Relaxed structures: GePtO4

In GePtO4, every Ge atom was replaced by Zr or Hf. Each began in the structure of GePtO4, and the atoms and the lattice relaxed within its symmetry.

GePtO4 (I41md), relaxed in MS-B86bl (VASP):
{"group": "I4_1md", "cell": {"a": 6.384, "c": 6.075}, "sites": [["Ge", "4a", 0, 0, 0.2437], ["O", "8b", 0, 0.3072, 0.2591], ["O", "8b", 0, 0.3115, 0.7349], ["Pt", "4a", 0, 0, 0.7467]]}

GePtO4 (I41md), relaxed in HSEsol (our DFT code):
{"group": "I4_1md", "cell": {"a": 6.27, "c": 5.98}, "sites": [["Ge", "4a", 0, 0, 0.2438], ["O", "8b", 0, 0.3062, 0.2582], ["O", "8b", 0, 0.3113, 0.7357], ["Pt", "4a", 0, 0, 0.7466]]}

GePtO4 (I41md), relaxed in WC (SIESTA):
{"group": "I4_1md", "cell": {"a": 6.348, "c": 6.125}, "sites": [["Ge", "4a", 0, 0, 0.2437], ["O", "8b", 0, 0.3069, 0.2561], ["O", "8b", 0, 0.3109, 0.7377], ["Pt", "4a", 0, 0, 0.747]]}

ZrPtO4 (I41md), relaxed in MS-B86bl (VASP):
{"group": "I4_1md", "cell": {"a": 6.754, "c": 6.384}, "sites": [["O", "8b", 0, 0.3014, 0.7498], ["O", "8b", 0, 0.3081, 0.2394], ["Pt", "4a", 0, 0, 0.7516], ["Zr", "4a", 0, 0, 0.2483]]}

ZrPtO4 (I41md), relaxed in HSEsol (our DFT code):
{"group": "I4_1md", "cell": {"a": 6.619, "c": 6.32}, "sites": [["O", "8b", 0, 0.3017, 0.7518], ["O", "8b", 0, 0.3089, 0.2373], ["Pt", "4a", 0, 0, 0.7513], ["Zr", "4a", 0, 0, 0.2487]]}

ZrPtO4 (I41md), relaxed in WC (SIESTA):
{"group": "I4_1md", "cell": {"a": 6.664, "c": 6.413}, "sites": [["O", "8b", 0, 0.3025, 0.7502], ["O", "8b", 0, 0.3093, 0.239], ["Pt", "4a", 0, 0, 0.7514], ["Zr", "4a", 0, 0, 0.2483]]}

HfPtO4 (I41md), relaxed in HSE06 (our DFT code):
{"group": "I4_1md", "cell": {"a": 6.66, "c": 6.329}, "sites": [["Hf", "4a", 0, 0, 0.2469], ["O", "8b", 0, 0.3024, 0.7507], ["O", "8b", 0, 0.3081, 0.2393], ["Pt", "4a", 0, 0, 0.7513]]}

HfPtO4 (I41md), relaxed in PBEsol (our DFT code):
{"group": "I4_1md", "cell": {"a": 6.667, "c": 6.322}, "sites": [["Hf", "4a", 0, 0, 0.2477], ["O", "8b", 0, 0.3018, 0.749], ["O", "8b", 0, 0.3076, 0.2407], ["Pt", "4a", 0, 0, 0.7512]]}

HfPtO4 (I41md), relaxed in MS-B86bl (VASP):
{"group": "I4_1md", "cell": {"a": 6.719, "c": 6.33}, "sites": [["Hf", "4a", 0, 0, 0.2461], ["O", "8b", 0, 0.3025, 0.7479], ["O", "8b", 0, 0.3067, 0.2425], ["Pt", "4a", 0, 0, 0.7512]]}

HfPtO4 (I41md), relaxed in HSEsol (our DFT code):
{"group": "I4_1md", "cell": {"a": 6.608, "c": 6.294}, "sites": [["Hf", "4a", 0, 0, 0.2475], ["O", "8b", 0, 0.3022, 0.7509], ["O", "8b", 0, 0.3082, 0.2388], ["Pt", "4a", 0, 0, 0.7511]]}

HfPtO4 (I41md), relaxed in WC (SIESTA):
{"group": "I4_1md", "cell": {"a": 6.645, "c": 6.362}, "sites": [["Hf", "4a", 0, 0, 0.2465], ["O", "8b", 0, 0.3032, 0.7486], ["O", "8b", 0, 0.3079, 0.2416], ["Pt", "4a", 0, 0, 0.7512]]}

HfPtO4 (I41md), held on the lattice of GePtO4, relaxed in HSE06 (our DFT code):
{"group": "I4_1md", "cell": {"a": 6.321, "c": 6.01}, "sites": [["Hf", "4a", 0, 0, 0.2501], ["O", "8b", 0, 0.2998, 0.7513], ["O", "8b", 0, 0.3061, 0.2379], ["Pt", "4a", 0, 0, 0.7497]]}

HfPtO4 (I41md), held on the lattice of GePtO4, relaxed in PBEsol (our DFT code):
{"group": "I4_1md", "cell": {"a": 6.331, "c": 6.065}, "sites": [["Hf", "4a", 0, 0, 0.2506], ["O", "8b", 0, 0.3003, 0.7502], ["O", "8b", 0, 0.3068, 0.2388], ["Pt", "4a", 0, 0, 0.7497]]}

HfPtO4 (I41md), held on the lattice of GePtO4, relaxed in r2SCAN (our DFT code):
{"group": "I4_1md", "cell": {"a": 6.335, "c": 6.047}, "sites": [["Hf", "4a", 0, 0, 0.2499], ["O", "8b", 0, 0.3004, 0.7502], ["O", "8b", 0, 0.3061, 0.2391], ["Pt", "4a", 0, 0, 0.7499]]}

HfPtO4 (I41md), held on the lattice of GePtO4, relaxed in MS-B86bl (VASP):
{"group": "I4_1md", "cell": {"a": 6.384, "c": 6.075}, "sites": [["Hf", "4a", 0, 0, 0.2492], ["O", "8b", 0, 0.3007, 0.7492], ["O", "8b", 0, 0.3056, 0.2404], ["Pt", "4a", 0, 0, 0.75]]}

HfPtO4 (I41md), held on the lattice of GePtO4, relaxed in HSEsol (our DFT code):
{"group": "I4_1md", "cell": {"a": 6.27, "c": 5.98}, "sites": [["Hf", "4a", 0, 0, 0.2505], ["O", "8b", 0, 0.2998, 0.7515], ["O", "8b", 0, 0.3065, 0.2376], ["Pt", "4a", 0, 0, 0.7494]]}

HfPtO4 (I41md), held on the lattice of GePtO4, relaxed in WC (SIESTA):
{"group": "I4_1md", "cell": {"a": 6.348, "c": 6.125}, "sites": [["Hf", "4a", 0, 0, 0.2491], ["O", "8b", 0, 0.3018, 0.7497], ["O", "8b", 0, 0.3072, 0.2399], ["Pt", "4a", 0, 0, 0.75]]}
